Relaxed structures from a DFT study of tBuNH2 adsorbed on bare C54-TiSi2(001)

They can include metastable forms and reference structures, such as a clean host or a free molecule. Learned potentials proposed many of the starting structures, and made any amorphous part.

A slab (4 C, 11 H, 1 N, 64 Si and 32 Ti atoms), relaxed in r2SCAN+rVV10 with the first 48 atoms held:
112
Lattice="12.5473 0 0 -1.763 12.492 0 0 0 27" pbc="T T F"
Si 4.962 0.254 5
Ti 2.242 0.781 5
Si 12.07 1.307 5
Si 9.447 1.816 5
Ti 6.727 2.342 5
Si 4.008 2.869 5
Si 1.384 3.377 5
Ti 11.212 3.904 5
Si 8.493 4.43 5
Si 5.869 4.939 5
Ti 3.15 5.465 5
Si 0.43 5.992 5
Si 10.354 6.5 5
Ti 7.635 7.027 5
Si 4.915 7.553 5
Si 2.292 8.062 5
Ti -0.428 8.588 5
Si 9.4 9.115 5
Si 6.776 9.623 5
Ti 4.057 10.15 5
Si 1.337 10.676 5
Si -1.286 11.184 5
Ti 8.542 11.711 5
Si 5.822 12.238 5
Ti 0 0 7.127
Si 9.828 0.527 7.127
Si 7.204 1.035 7.127
Ti 4.485 1.562 7.127
Si 1.765 2.088 7.127
Si 11.689 2.596 7.127
Ti 8.97 3.123 7.127
Si 6.25 3.65 7.127
Si 3.627 4.158 7.127
Ti 0.907 4.684 7.127
Si 10.735 5.211 7.127
Si 8.112 5.719 7.127
Ti 5.392 6.246 7.127
Si 2.673 6.773 7.127
Si 0.049 7.281 7.127
Ti 9.877 7.808 7.127
Si 7.157 8.334 7.127
Si 4.534 8.842 7.127
Ti 1.815 9.369 7.127
Si -0.905 9.896 7.127
Si 9.019 10.404 7.127
Ti 6.299 10.931 7.127
Si 3.58 11.457 7.127
Si 0.956 11.965 7.127
Ti 6.28 0 9.247
Ti 2.701 3.12 9.247
Si 9.882 4.196 9.249
Ti -0.875 6.244 9.25
Ti 8.086 9.367 9.247
Si 3.534 0.578 9.289
Si 0.901 1.09 9.284
Ti 10.754 1.56 9.342
Si 8.064 2.057 9.263
Si 5.434 2.542 9.285
Si -0.024 3.679 9.34
Ti 7.182 4.684 9.349
Si 4.484 5.184 9.259
Si 1.854 5.665 9.293
Si 8.935 6.825 9.288
Si 6.3 7.319 9.26
Ti 3.604 7.808 9.347
Si 0.907 8.302 9.266
Si 10.822 8.788 9.281
Si 5.353 9.947 9.29
Si 2.725 10.44 9.261
Ti 0.026 10.931 9.34
Si 9.886 11.42 9.255
Si 7.244 11.913 9.289
Si 11.251 0.014 11.374
Ti 8.591 0.729 11.378
Si 3.208 1.939 11.444
Si 10.244 3.095 11.352
Si 7.727 3.169 11.406
Ti 5.06 3.874 11.379
Si 2.308 4.333 11.445
Ti 9.335 5.511 11.386
Si 6.661 6.216 11.394
Si 4.147 6.294 11.396
Ti 1.442 6.979 11.391
Si 11.228 7.465 11.447
Ti 5.762 8.643 11.388
Si 3.073 9.33 11.395
Si 0.559 9.424 11.4
Ti 10.415 10.094 11.381
Ti 2.175 11.757 11.392
Si -0.528 12.412 11.381
Si 5.847 1.181 11.467
Ti 0.388 2.37 11.541
Si -0.491 5.115 11.496
Si 8.506 8.18 11.466
Si 7.687 10.536 11.48
Si 4.906 11.314 11.473
N 0.489 2.582 13.811
H 1.491 2.432 13.931
H 0.381 3.597 13.859
H 10.451 1.694 13.986
H 10.506 12.481 14.18
H 10.613 3.286 14.738
C 10.841 2.224 14.859
C -0.21 1.992 15.001
H 1.183 0.331 15.117
C 0.104 0.504 15.062
H 10.319 1.859 15.745
H 12.191 0.064 15.948
H 0.106 3.765 16.219
C 0.312 2.692 16.257
H 1.391 2.553 16.359
H -0.167 2.287 17.15

A slab (4 C, 11 H, 1 N, 64 Si and 32 Ti atoms), relaxed in r2SCAN+rVV10 with the first 48 atoms held:
112
Lattice="12.5473 0 0 -1.763 12.492 0 0 0 27" pbc="T T F"
Si 4.962 0.254 5
Ti 2.242 0.781 5
Si 12.07 1.307 5
Si 9.447 1.816 5
Ti 6.727 2.342 5
Si 4.008 2.869 5
Si 1.384 3.377 5
Ti 11.212 3.904 5
Si 8.493 4.43 5
Si 5.869 4.939 5
Ti 3.15 5.465 5
Si 0.43 5.992 5
Si 10.354 6.5 5
Ti 7.635 7.027 5
Si 4.915 7.553 5
Si 2.292 8.062 5
Ti -0.428 8.588 5
Si 9.4 9.115 5
Si 6.776 9.623 5
Ti 4.057 10.15 5
Si 1.337 10.676 5
Si -1.286 11.184 5
Ti 8.542 11.711 5
Si 5.822 12.238 5
Ti 0 0 7.127
Si 9.828 0.527 7.127
Si 7.204 1.035 7.127
Ti 4.485 1.562 7.127
Si 1.765 2.088 7.127
Si 11.689 2.596 7.127
Ti 8.97 3.123 7.127
Si 6.25 3.65 7.127
Si 3.627 4.158 7.127
Ti 0.907 4.684 7.127
Si 10.735 5.211 7.127
Si 8.112 5.719 7.127
Ti 5.392 6.246 7.127
Si 2.673 6.773 7.127
Si 0.049 7.281 7.127
Ti 9.877 7.808 7.127
Si 7.157 8.334 7.127
Si 4.534 8.842 7.127
Ti 1.815 9.369 7.127
Si -0.905 9.896 7.127
Si 9.019 10.404 7.127
Ti 6.299 10.931 7.127
Si 3.58 11.457 7.127
Si 0.956 11.965 7.127
Ti 6.28 0 9.247
Ti 2.701 3.12 9.247
Si 9.882 4.197 9.249
Ti -0.875 6.245 9.249
Ti 8.086 9.368 9.247
Si 3.534 0.578 9.289
Si 0.901 1.09 9.286
Ti 10.753 1.562 9.342
Si 8.065 2.056 9.263
Si 5.434 2.542 9.285
Si -0.025 3.68 9.339
Ti 7.182 4.684 9.349
Si 4.483 5.184 9.258
Si 1.853 5.665 9.293
Si 8.935 6.826 9.289
Si 6.299 7.32 9.26
Ti 3.604 7.808 9.347
Si 0.906 8.303 9.266
Si 10.822 8.788 9.282
Si 5.352 9.947 9.289
Si 2.725 10.44 9.262
Ti 0.026 10.931 9.341
Si 9.885 11.42 9.256
Si 7.244 11.914 9.289
Si 11.248 0.016 11.376
Ti 8.594 0.731 11.379
Si 3.212 1.936 11.442
Si 10.245 3.096 11.355
Si 7.729 3.168 11.406
Ti 5.06 3.875 11.379
Si 2.305 4.338 11.442
Ti 9.334 5.512 11.387
Si 6.661 6.217 11.394
Si 4.149 6.296 11.395
Ti 1.441 6.98 11.392
Si 11.23 7.466 11.447
Ti 5.763 8.644 11.388
Si 3.072 9.33 11.395
Si 0.56 9.426 11.399
Ti 10.416 10.096 11.381
Ti 2.176 11.757 11.392
Si -0.529 12.414 11.382
Si 5.85 1.181 11.467
Ti 0.387 2.372 11.542
Si -0.492 5.111 11.494
Si 8.506 8.181 11.466
Si 7.689 10.537 11.481
Si 4.908 11.315 11.474
N 0.509 2.588 13.811
H 1.506 2.403 13.924
H 0.438 3.606 13.853
H 10.439 1.822 14.016
H 12.181 0.031 14.196
H 10.685 3.403 14.767
C 10.862 2.331 14.884
C -0.199 2.03 15.011
H 1.122 0.312 15.11
C 0.051 0.531 15.071
H 10.333 1.991 15.776
H 12.133 0.111 15.965
H 0.21 3.792 16.216
C 0.368 2.711 16.258
H 1.441 2.524 16.351
H -0.12 2.333 17.157

A slab (4 C, 11 H, 1 N, 64 Si and 32 Ti atoms), relaxed in r2SCAN+rVV10 with the first 48 atoms held:
112
Lattice="12.5473 0 0 -1.763 12.492 0 0 0 27" pbc="T T F"
Si 4.962 0.254 5
Ti 2.242 0.781 5
Si 12.07 1.307 5
Si 9.447 1.816 5
Ti 6.727 2.342 5
Si 4.008 2.869 5
Si 1.384 3.377 5
Ti 11.212 3.904 5
Si 8.493 4.43 5
Si 5.869 4.939 5
Ti 3.15 5.465 5
Si 0.43 5.992 5
Si 10.354 6.5 5
Ti 7.635 7.027 5
Si 4.915 7.553 5
Si 2.292 8.062 5
Ti -0.428 8.588 5
Si 9.4 9.115 5
Si 6.776 9.623 5
Ti 4.057 10.15 5
Si 1.337 10.676 5
Si -1.286 11.184 5
Ti 8.542 11.711 5
Si 5.822 12.238 5
Ti 0 0 7.127
Si 9.828 0.527 7.127
Si 7.204 1.035 7.127
Ti 4.485 1.562 7.127
Si 1.765 2.088 7.127
Si 11.689 2.596 7.127
Ti 8.97 3.123 7.127
Si 6.25 3.65 7.127
Si 3.627 4.158 7.127
Ti 0.907 4.684 7.127
Si 10.735 5.211 7.127
Si 8.112 5.719 7.127
Ti 5.392 6.246 7.127
Si 2.673 6.773 7.127
Si 0.049 7.281 7.127
Ti 9.877 7.808 7.127
Si 7.157 8.334 7.127
Si 4.534 8.842 7.127
Ti 1.815 9.369 7.127
Si -0.905 9.896 7.127
Si 9.019 10.404 7.127
Ti 6.299 10.931 7.127
Si 3.58 11.457 7.127
Si 0.956 11.965 7.127
Ti 6.27 0.001 9.248
Ti 2.691 3.121 9.242
Ti 11.662 6.245 9.248
Ti 8.09 9.371 9.246
Si 3.541 0.573 9.287
Si 0.908 1.063 9.26
Ti 10.759 1.562 9.348
Si 8.045 2.056 9.254
Si 5.418 2.566 9.337
Si -0.037 3.703 9.286
Si 9.873 4.194 9.259
Ti 7.185 4.684 9.344
Si 4.49 5.15 9.283
Si 1.859 5.666 9.289
Si 8.932 6.825 9.289
Si 6.291 7.314 9.261
Ti 3.605 7.804 9.34
Si 0.905 8.299 9.26
Si 10.823 8.789 9.29
Si 5.354 9.948 9.286
Si 2.725 10.433 9.265
Ti 0.025 10.93 9.348
Si 9.876 11.421 9.261
Si 7.241 11.915 9.291
Si 11.279 0.032 11.395
Ti 8.596 0.738 11.389
Si 3.108 1.897 11.429
Ti 0.344 2.376 11.377
Si 10.25 3.091 11.398
Si 7.739 3.177 11.362
Si 2.214 4.314 11.438
Ti 9.351 5.517 11.384
Si 6.709 6.233 11.39
Si 4.164 6.314 11.375
Ti 1.455 6.983 11.388
Ti 5.764 8.641 11.388
Si 3.071 9.308 11.398
Si 0.558 9.409 11.392
Ti 10.418 10.098 11.387
Ti 2.184 11.75 11.39
Si -0.515 12.447 11.4
Si 5.87 1.139 11.481
Si -0.447 5.071 11.473
Si 11.272 7.426 11.473
Si 8.502 8.205 11.475
Si 7.67 10.558 11.468
Si 4.941 11.279 11.451
Ti 4.972 3.849 11.551
H 5.912 2.876 13.824
N 5.438 3.779 13.78
H 6.191 4.468 13.816
H 3.224 5.325 14.19
H 2.926 2.837 14.288
H 4.652 6.093 14.9
C 4.636 3.928 15.044
C 3.933 5.277 15.017
H 4.134 1.818 15.084
C 3.631 2.789 15.119
H 3.391 5.431 15.951
H 3.074 2.85 16.055
H 6.128 2.9 16.244
C 5.601 3.857 16.229
H 6.342 4.659 16.179
H 5.058 3.958 17.17

A slab (4 C, 11 H, 1 N, 64 Si and 32 Ti atoms), relaxed in r2SCAN+rVV10 with the first 48 atoms held:
112
Lattice="12.5473 0 0 -1.763 12.492 0 0 0 27" pbc="T T F"
Si 4.962 0.254 5
Ti 2.242 0.781 5
Si 12.07 1.307 5
Si 9.447 1.816 5
Ti 6.727 2.342 5
Si 4.008 2.869 5
Si 1.384 3.377 5
Ti 11.212 3.904 5
Si 8.493 4.43 5
Si 5.869 4.939 5
Ti 3.15 5.465 5
Si 0.43 5.992 5
Si 10.354 6.5 5
Ti 7.635 7.027 5
Si 4.915 7.553 5
Si 2.292 8.062 5
Ti -0.428 8.588 5
Si 9.4 9.115 5
Si 6.776 9.623 5
Ti 4.057 10.15 5
Si 1.337 10.676 5
Si -1.286 11.184 5
Ti 8.542 11.711 5
Si 5.822 12.238 5
Ti 0 0 7.127
Si 9.828 0.527 7.127
Si 7.204 1.035 7.127
Ti 4.485 1.562 7.127
Si 1.765 2.088 7.127
Si 11.689 2.596 7.127
Ti 8.97 3.123 7.127
Si 6.25 3.65 7.127
Si 3.627 4.158 7.127
Ti 0.907 4.684 7.127
Si 10.735 5.211 7.127
Si 8.112 5.719 7.127
Ti 5.392 6.246 7.127
Si 2.673 6.773 7.127
Si 0.049 7.281 7.127
Ti 9.877 7.808 7.127
Si 7.157 8.334 7.127
Si 4.534 8.842 7.127
Ti 1.815 9.369 7.127
Si -0.905 9.896 7.127
Si 9.019 10.404 7.127
Ti 6.299 10.931 7.127
Si 3.58 11.457 7.127
Si 0.956 11.965 7.127
Ti 6.278 0.002 9.248
Ti 2.7 3.121 9.246
Ti -0.875 6.242 9.248
Ti 8.085 9.367 9.248
Si 9.889 11.411 9.247
Si 3.53 0.579 9.29
Si 0.903 1.086 9.293
Ti 10.752 1.56 9.342
Si 8.065 2.057 9.261
Si 5.431 2.543 9.287
Si -0.025 3.677 9.333
Si 9.885 4.191 9.255
Ti 7.182 4.685 9.349
Si 4.483 5.186 9.259
Si 1.852 5.666 9.291
Si 8.935 6.826 9.288
Si 6.299 7.321 9.26
Ti 3.603 7.809 9.348
Si 0.905 8.304 9.265
Si 10.824 8.785 9.287
Si 5.351 9.949 9.289
Si 2.723 10.442 9.263
Ti 0.025 10.931 9.336
Si 7.243 11.912 9.289
Si 11.254 0.009 11.353
Ti 8.591 0.729 11.377
Si 3.192 1.942 11.445
Si 10.229 3.082 11.367
Si 7.715 3.163 11.402
Ti 5.056 3.875 11.379
Si 2.316 4.34 11.444
Ti 9.336 5.511 11.383
Si 6.66 6.219 11.394
Si 4.147 6.297 11.395
Ti 1.44 6.981 11.39
Ti 5.758 8.643 11.388
Si 3.065 9.329 11.396
Si 0.55 9.428 11.397
Ti 10.414 10.094 11.387
Ti 2.171 11.758 11.396
Si -0.528 12.395 11.393
Si 5.843 1.18 11.471
Ti 0.384 2.383 11.543
Si -0.48 5.078 11.478
Si 11.241 7.442 11.457
Si 8.508 8.182 11.467
Si 7.682 10.534 11.483
Si 4.905 11.314 11.473
N 0.575 2.409 13.822
H 1.283 1.678 13.901
H 1.099 3.278 13.919
H 10.777 1.016 14.004
H 10.641 3.51 14.143
H 12.074 0.13 14.813
C 11.414 0.999 14.892
C 12.208 2.29 15.007
C 11.281 3.496 15.027
H 11.847 4.431 15.05
H 10.779 0.87 15.769
H 10.644 3.459 15.912
H 1.204 1.414 16.264
C 0.521 2.267 16.273
H 1.113 3.181 16.359
H -0.108 2.186 17.161

A slab (4 C, 11 H, 1 N, 64 Si and 32 Ti atoms), relaxed in rev-vdW-DF2 with the first 48 atoms held:
112
Lattice="12.6175 0 0 -1.7729 12.5619 0 0 0 27.1512" pbc="T T F"
Si 4.99 0.255 5.028
Ti 2.255 0.785 5.028
Si 12.138 1.314 5.028
Si 9.5 1.826 5.028
Ti 6.765 2.355 5.028
Si 4.03 2.885 5.028
Si 1.392 3.396 5.028
Ti 11.275 3.926 5.028
Si 8.541 4.455 5.028
Si 5.902 4.967 5.028
Ti 3.168 5.496 5.028
Si 0.432 6.026 5.028
Si 10.412 6.536 5.028
Ti 7.678 7.066 5.028
Si 4.942 7.595 5.028
Si 2.305 8.107 5.028
Ti -0.43 8.636 5.028
Si 9.453 9.166 5.028
Si 6.814 9.677 5.028
Ti 4.08 10.207 5.028
Si 1.344 10.736 5.028
Si -1.293 11.247 5.028
Ti 8.59 11.777 5.028
Si 5.855 12.306 5.028
Ti 0 0 7.167
Si 9.883 0.53 7.167
Si 7.244 1.041 7.167
Ti 4.51 1.571 7.167
Si 1.775 2.1 7.167
Si 11.755 2.611 7.167
Ti 9.02 3.141 7.167
Si 6.285 3.67 7.167
Si 3.647 4.181 7.167
Ti 0.912 4.71 7.167
Si 10.795 5.24 7.167
Si 8.157 5.751 7.167
Ti 5.422 6.281 7.167
Si 2.688 6.811 7.167
Si 0.049 7.322 7.167
Ti 9.932 7.852 7.167
Si 7.197 8.381 7.167
Si 4.559 8.892 7.167
Ti 1.825 9.421 7.167
Si -0.91 9.951 7.167
Si 9.069 10.462 7.167
Ti 6.334 10.992 7.167
Si 3.6 11.521 7.167
Si 0.961 12.032 7.167
Si 3.562 0.576 9.34
Si 0.902 1.091 9.335
Si 8.113 2.076 9.315
Si 5.458 2.559 9.335
Ti 2.717 3.137 9.301
Si 9.933 4.214 9.303
Si 4.512 5.219 9.311
Si 1.854 5.704 9.339
Ti -0.882 6.282 9.3
Si 8.991 6.861 9.338
Si 6.332 7.353 9.313
Si 0.915 8.357 9.319
Si 10.876 8.842 9.33
Ti 8.133 9.42 9.299
Si 5.391 9.998 9.339
Si 2.739 10.49 9.314
Si 9.945 11.491 9.308
Si 7.278 11.982 9.337
Ti 4.543 12.561 9.299
Ti 10.814 1.569 9.387
Si -0.018 3.701 9.392
Ti 7.221 4.71 9.393
Ti 3.626 7.851 9.391
Ti 0.027 10.992 9.383
Si 11.318 0.036 11.438
Ti 8.633 0.743 11.43
Si 10.305 3.094 11.422
Ti 5.07 3.897 11.433
Ti 9.398 5.537 11.442
Ti 1.443 7.03 11.445
Ti 5.801 8.68 11.444
Ti 10.465 10.159 11.434
Ti 2.205 11.814 11.446
Si -0.505 12.473 11.442
Si 5.876 1.195 11.53
Si 3.234 1.93 11.51
Si 7.759 3.207 11.47
Si 2.287 4.38 11.494
Si 6.706 6.228 11.46
Si 4.162 6.347 11.462
Si 11.279 7.52 11.51
Si 8.566 8.219 11.53
Si 3.097 9.358 11.459
Si 0.554 9.501 11.466
Si 7.704 10.612 11.537
Si 4.961 11.366 11.534
Ti 0.395 2.377 11.59
Si -0.483 5.152 11.562
N 0.475 2.648 13.861
H 0.21 3.645 13.899
H 10.673 1.356 14.021
H 1.498 2.652 13.982
H -1.625 12.524 14.237
H 10.565 2.962 14.787
C 10.968 1.944 14.905
C 0.426 0.539 15.131
C -0.13 1.96 15.057
H 1.526 0.546 15.205
H 10.505 1.49 15.793
H 0.027 0.024 16.017
C 0.264 2.748 16.314
H -0.117 3.781 16.265
H 1.359 2.789 16.424
H -0.151 2.275 17.215

A slab (4 C, 11 H, 1 N, 64 Si and 32 Ti atoms), relaxed in vdW-DF2 with the first 48 atoms held:
112
Lattice="12.8861 0 0 -1.8106 12.8293 0 0 0 27.729" pbc="T T F"
Si 5.096 0.261 5.135
Ti 2.303 0.802 5.135
Si 12.396 1.342 5.135
Si 9.702 1.865 5.135
Ti 6.909 2.405 5.135
Si 4.116 2.946 5.135
Si 1.421 3.468 5.135
Ti 11.515 4.009 5.135
Si 8.722 4.55 5.135
Si 6.028 5.072 5.135
Ti 3.235 5.613 5.135
Si 0.442 6.154 5.135
Si 10.634 6.676 5.135
Ti 7.841 7.217 5.135
Si 5.048 7.757 5.135
Si 2.354 8.28 5.135
Ti -0.44 8.82 5.135
Si 9.654 9.361 5.135
Si 6.959 9.883 5.135
Ti 4.166 10.424 5.135
Si 1.373 10.964 5.135
Si -1.321 11.486 5.135
Ti 8.773 12.027 5.135
Si 5.979 12.568 5.135
Ti 0 0 7.319
Si 10.093 0.541 7.319
Si 7.399 1.063 7.319
Ti 4.606 1.604 7.319
Si 1.813 2.144 7.319
Si 12.005 2.666 7.319
Ti 9.212 3.207 7.319
Si 6.419 3.749 7.319
Si 3.725 4.27 7.319
Ti 0.931 4.811 7.319
Si 11.025 5.352 7.319
Si 8.331 5.873 7.319
Ti 5.538 6.415 7.319
Si 2.745 6.956 7.319
Si 0.05 7.478 7.319
Ti 10.144 8.019 7.319
Si 7.35 8.559 7.319
Si 4.656 9.081 7.319
Ti 1.864 9.622 7.319
Si -0.929 10.163 7.319
Si 9.262 10.685 7.319
Ti 6.469 11.226 7.319
Si 3.677 11.766 7.319
Si 0.982 12.288 7.319
Ti 2.787 3.219 9.449
Si 10.048 4.352 9.426
Si 3.589 0.636 9.484
Ti 10.992 1.63 9.532
Si 8.231 2.199 9.521
Si 5.622 2.626 9.509
Si 0.117 3.654 9.49
Si 4.589 5.401 9.471
Si 9.159 7.055 9.483
Si 6.487 7.43 9.504
Ti 3.668 8.037 9.548
Si 11.174 9.018 9.516
Si 5.621 10.161 9.505
Si 2.687 10.762 9.454
Si 10.232 11.736 9.458
Si 7.254 12.344 9.472
Si 0.871 1.041 9.574
Ti 7.389 4.801 9.579
Si 1.841 5.79 9.596
Ti -0.893 6.368 9.61
Si 0.908 8.576 9.575
Ti 8.292 9.66 9.569
Ti 0.045 11.202 9.57
Ti 4.59 12.803 9.613
Si 11.403 3.747 11.349
Si 4.05 10.306 11.422
Si 8.868 12.328 11.382
Ti 5.093 4.044 11.534
Ti 8.474 0.744 11.63
Ti 9.618 5.729 11.598
Si 4.139 6.526 11.639
Ti 6.088 8.779 11.61
Ti 10.614 10.391 11.612
Ti 2.155 12.182 11.611
Si 3.297 2.002 11.67
Si 8.764 3.289 11.745
Si 2.408 4.461 11.748
Si 6.68 6.235 11.689
Ti 1.319 7.087 11.698
Si 8.944 8.228 11.708
Si -0.742 12.587 11.681
Si 5.732 1.553 11.797
Ti 0.671 2.37 11.824
Si 11.461 7.955 11.77
Si 1.336 9.712 11.754
Si 8.075 10.282 12.51
Si -0.802 5.83 12.56
Si 4.614 12.335 12.691
H 10.997 1.362 13.879
N 0.548 2.632 14.14
H 0.358 3.64 14.172
H 1.531 2.55 14.413
H -1.68 12.77 14.545
H 10.751 2.962 14.598
C 11.122 1.951 14.79
C 12.594 1.969 15.239
C 0.235 0.538 15.452
H 10.5 1.506 15.571
H 1.292 0.546 15.738
H 12.56 0.052 16.253
H -0.497 3.822 16.387
C -0.139 2.799 16.536
H 0.906 2.842 16.853
H 12.166 2.351 17.345

A slab (4 C, 11 H, 1 N, 64 Si and 32 Ti atoms), relaxed in optB88-vdW with the first 48 atoms held:
112
Lattice="12.6778 0 0 -1.7814 12.6219 0 0 0 27.2808" pbc="T T F"
Si 5.014 0.257 5.052
Ti 2.265 0.789 5.052
Si 12.195 1.321 5.052
Si 9.545 1.835 5.052
Ti 6.797 2.366 5.052
Si 4.05 2.899 5.052
Si 1.398 3.412 5.052
Ti 11.329 3.945 5.052
Si 8.581 4.476 5.052
Si 5.93 4.99 5.052
Ti 3.183 5.522 5.052
Si 0.434 6.054 5.052
Si 10.462 6.568 5.052
Ti 7.714 7.1 5.052
Si 4.966 7.632 5.052
Si 2.316 8.146 5.052
Ti -0.433 8.677 5.052
Si 9.498 9.21 5.052
Si 6.847 9.723 5.052
Ti 4.099 10.256 5.052
Si 1.351 10.787 5.052
Si -1.299 11.3 5.052
Ti 8.631 11.833 5.052
Si 5.883 12.365 5.052
Ti 0 0 7.201
Si 9.93 0.532 7.201
Si 7.279 1.046 7.201
Ti 4.532 1.578 7.201
Si 1.783 2.11 7.201
Si 11.811 2.623 7.201
Ti 9.063 3.156 7.201
Si 6.315 3.688 7.201
Si 3.665 4.201 7.201
Ti 0.916 4.733 7.201
Si 10.847 5.265 7.201
Si 8.196 5.779 7.201
Ti 5.448 6.311 7.201
Si 2.701 6.843 7.201
Si 0.049 7.357 7.201
Ti 9.98 7.889 7.201
Si 7.231 8.421 7.201
Si 4.581 8.934 7.201
Ti 1.834 9.466 7.201
Si -0.914 9.999 7.201
Si 9.113 10.512 7.201
Ti 6.364 11.045 7.201
Si 3.617 11.576 7.201
Si 0.966 12.089 7.201
Ti 6.33 0 9.341
Si 3.564 0.57 9.348
Si 8.127 2.14 9.339
Si 5.463 2.559 9.349
Si 10.027 4.17 9.339
Ti -0.867 6.301 9.315
Si 9.043 6.864 9.344
Si 2.759 10.519 9.33
Si 10.084 11.519 9.336
Si 7.179 12.138 9.322
Si 0.894 1.101 9.411
Ti 10.879 1.565 9.406
Ti 2.73 3.152 9.352
Si 0.003 3.7 9.424
Ti 7.255 4.746 9.397
Si 4.554 5.225 9.35
Si 1.879 5.739 9.364
Si 6.391 7.374 9.379
Ti 3.667 7.867 9.436
Si 0.933 8.401 9.352
Si 10.94 8.856 9.376
Si 5.437 10.064 9.442
Ti 0.024 11.04 9.435
Ti 8.175 9.481 9.476
Si 8.672 11.984 11.217
Ti 5.103 3.835 11.439
Ti 9.559 5.49 11.44
Ti 2.109 11.812 11.425
Ti 8.406 0.844 11.469
Si 3.216 1.777 11.49
Si 10.37 2.985 11.461
Si 7.856 3.377 11.485
Si 2.29 4.494 11.522
Si -0.43 5.149 11.548
Si 6.772 6.204 11.53
Si 4.19 6.278 11.527
Ti 1.48 7.077 11.463
Ti 5.783 8.668 11.502
Si 3.146 9.443 11.483
Si 0.606 9.53 11.502
Ti 10.538 10.17 11.501
Si -0.798 12.511 11.492
Si 5.686 1.097 11.598
Si 11.454 7.534 11.564
Si 8.934 7.957 11.558
Ti 0.545 2.486 11.665
Si 4.875 11.435 11.682
Si 7.926 9.939 12.268
H 11.48 0.534 13.767
N 0.374 2.761 13.922
H -0.28 3.554 13.942
H 1.288 3.176 14.14
H 1.271 0.219 14.288
H 10.566 1.855 14.535
C 11.372 1.123 14.686
C 0.007 1.819 15.044
C 1.141 0.806 15.205
H 2.091 1.309 15.433
H 11.071 0.446 15.495
H 0.914 0.118 16.028
H 11.721 3.387 16.216
C -0.158 2.642 16.33
H 0.772 3.167 16.584
H 12.256 1.991 17.172

The free adsorbate (4 C, 11 H and 1 N atoms), relaxed in optB88-vdW:
16
pbc="F F F"
C -1.438 -0.24 0.437
C -0.031 0.112 -0.058
C 0.793 0.717 1.083
C 0.666 -1.151 -0.593
N -0.179 1.156 -1.097
H -1.94 0.654 0.824
H -2.047 -0.649 -0.38
H -1.394 -0.993 1.233
H 0.914 -0.002 1.901
H 1.794 0.999 0.731
H 0.302 1.616 1.472
H 0.092 -1.587 -1.421
H 0.768 -1.917 0.187
H 1.67 -0.91 -0.965
H 0.74 1.41 -1.466
H -0.71 0.786 -1.888

A slab (64 Si and 32 Ti atoms), relaxed in vdW-DF2 with the first 48 atoms held:
96
Lattice="12.8861 0 0 -1.8106 12.8293 0 0 0 27.729" pbc="T T F"
Si 5.096 0.261 5.135
Ti 2.303 0.802 5.135
Si 12.396 1.342 5.135
Si 9.702 1.865 5.135
Ti 6.909 2.405 5.135
Si 4.116 2.946 5.135
Si 1.421 3.468 5.135
Ti 11.515 4.009 5.135
Si 8.722 4.55 5.135
Si 6.028 5.072 5.135
Ti 3.235 5.613 5.135
Si 0.442 6.154 5.135
Si 10.634 6.676 5.135
Ti 7.841 7.217 5.135
Si 5.048 7.757 5.135
Si 2.354 8.28 5.135
Ti -0.44 8.82 5.135
Si 9.654 9.361 5.135
Si 6.959 9.883 5.135
Ti 4.166 10.424 5.135
Si 1.373 10.964 5.135
Si -1.321 11.486 5.135
Ti 8.773 12.027 5.135
Si 5.979 12.568 5.135
Ti 0 0 7.319
Si 10.093 0.541 7.319
Si 7.399 1.063 7.319
Ti 4.606 1.604 7.319
Si 1.813 2.144 7.319
Si 12.005 2.666 7.319
Ti 9.212 3.207 7.319
Si 6.419 3.749 7.319
Si 3.725 4.27 7.319
Ti 0.931 4.811 7.319
Si 11.025 5.352 7.319
Si 8.331 5.873 7.319
Ti 5.538 6.415 7.319
Si 2.745 6.956 7.319
Si 0.05 7.478 7.319
Ti 10.144 8.019 7.319
Si 7.35 8.559 7.319
Si 4.656 9.081 7.319
Ti 1.864 9.622 7.319
Si -0.929 10.163 7.319
Si 9.262 10.685 7.319
Ti 6.469 11.226 7.319
Si 3.677 11.766 7.319
Si 0.982 12.288 7.319
Si 3.621 0.59 9.391
Si 10.101 4.311 9.45
Si 0.896 0.976 9.545
Ti 11.011 1.615 9.535
Si 8.232 2.191 9.525
Si 5.617 2.66 9.512
Ti 2.788 3.205 9.543
Si 0.114 3.663 9.485
Si 4.588 5.417 9.493
Si 9.175 7.046 9.481
Si 6.479 7.45 9.496
Si 11.179 9.01 9.531
Si 5.602 10.179 9.5
Si 2.652 10.797 9.457
Si 10.21 11.731 9.467
Si 7.228 12.344 9.474
Ti 7.418 4.812 9.563
Si 1.87 5.802 9.562
Ti -0.887 6.367 9.605
Ti 3.666 8.057 9.561
Si 0.901 8.592 9.571
Ti 8.28 9.658 9.57
Ti 0.021 11.183 9.554
Ti 4.566 12.818 9.594
Si 4.025 10.419 11.426
Si 8.812 12.306 11.381
Si 11.45 3.654 11.458
Ti 8.413 0.728 11.649
Ti 0.831 2.322 11.637
Ti 5.213 4.111 11.564
Ti 9.659 5.692 11.587
Ti 6.037 8.814 11.598
Ti 10.562 10.365 11.633
Ti 1.967 12.325 11.586
Si 5.657 1.584 11.72
Si 6.793 6.311 11.672
Si 4.222 6.58 11.65
Ti 1.344 7.117 11.679
Si 8.883 8.182 11.693
Si 1.464 9.757 11.74
Si -0.813 12.508 11.736
Si 8.823 3.246 11.763
Si 2.483 4.666 11.822
Si 11.431 7.937 11.796
Si 3.313 2.49 12.252
Si -0.746 5.822 12.505
Si 8.038 10.255 12.507
Si 4.474 12.411 12.737
